Relaxed surfaces of Co4SnS8 (F-43m)

Miller indices refer to the conventional cell with roughly a = 9.8 Å. A slab's termination, or an adsorbate's site, needn't be the most stable one. Unless it was free, the lattice is the bulk crystal's, which may come from another functional.

A (100) slab (12 Co, 24 S and 3 Sn atoms), relaxed in r2SCAN:
39
Lattice="6.8885 0 0 0 6.8885 0 0 0 26.8064" pbc="T T F"
S 2.046 0 7.126
S 4.842 0 7.126
S 1.991 3.444 7.531
S 4.897 3.444 7.531
Co 3.444 1.778 7.555
Co 3.444 5.111 7.555
Sn 0 0 8.407
S 3.444 1.979 9.689
S 3.444 4.91 9.689
Co 1.806 3.444 9.775
Co 5.082 3.444 9.775
S 0 1.94 9.91
S 0 4.949 9.91
S 1.457 3.444 12.016
S 5.431 3.444 12.016
Co 0 1.637 12.239
Co 0 5.252 12.239
S 1.484 0 12.359
S 5.405 0 12.359
Sn 3.444 3.444 13.403
S 0 1.484 14.448
S 0 5.405 14.448
Co 1.637 0 14.568
Co 5.252 0 14.568
S 3.444 1.457 14.791
S 3.444 5.431 14.791
S 1.94 0 16.897
S 4.949 0 16.897
Co 3.444 1.806 17.031
Co 3.444 5.082 17.031
S 1.979 3.444 17.117
S 4.91 3.444 17.117
Sn 0 0 18.399
S 3.444 1.991 19.275
Co 1.778 3.444 19.252
Co 5.111 3.444 19.252
S 3.444 4.897 19.275
S 0 2.046 19.681
S 0 4.842 19.681

A (210) slab (20 Co, 40 S and 5 Sn atoms), relaxed in r2SCAN:
65
Lattice="9.7417 0 0 -4.8709 10.8916 0 0 0 26.7293" pbc="T T F"
S 1.619 8.199 7.183
S 5.868 8.331 7.712
Co 3.671 8.386 7.802
S -1.409 10.655 8.394
S 3.912 10.271 8.735
Co -3.648 10.297 8.788
Sn 0.029 8.738 8.887
S 1.486 1.55 9.298
S -1.445 6.945 9.609
S 3.885 7.341 9.637
Co 6.073 7.358 9.715
Co 3.713 1.554 9.77
S 5.909 1.685 9.844
S -1.491 4.028 10.536
S -3.839 9.268 10.64
S 3.834 3.558 10.697
Co 3.716 9.29 10.734
Co 6.039 3.657 10.79
S 1.354 9.332 10.894
Sn -0.024 2.219 11.084
S 6.277 5.912 11.435
S 3.812 0.725 11.739
Co 6.002 0.574 11.798
Co -1.185 6.024 11.781
S 8.319 0.334 11.864
S 1.016 6.078 11.949
S 5.88 2.606 12.66
Co 3.694 2.651 12.764
S 3.44 8.399 12.802
S -1.083 7.936 12.913
Co 1.127 8.09 12.862
S 1.359 2.814 13.009
Sn 4.902 6.535 13.365
S 1.359 10.255 13.72
S -1.083 5.134 13.816
S 3.44 4.671 13.928
Co 1.127 4.98 13.867
Co 3.694 10.419 13.965
S -3.861 10.464 14.069
S 1.016 6.992 14.781
Co 1.131 1.604 14.932
S 3.448 1.844 14.866
Co -1.185 7.046 14.949
S 8.683 1.454 14.991
S 6.277 7.158 15.294
Sn -0.024 10.851 15.646
S 1.354 3.738 15.836
Co -3.703 9.413 15.939
Co 3.716 3.78 15.995
S 3.834 9.512 16.033
S 5.903 3.801 16.089
S -1.491 9.042 16.194
S 1.038 0.493 16.885
Co 8.584 0.624 16.96
Co 6.073 5.712 17.014
S 3.885 5.729 17.092
S -1.445 6.125 17.12
S 6.356 0.628 17.432
Sn 0.029 4.332 17.842
Co 6.094 2.773 17.941
S 3.912 2.799 17.994
S 8.332 2.415 18.335
Co 3.671 4.684 18.927
S 5.868 4.739 19.017
S 1.619 4.87 19.546
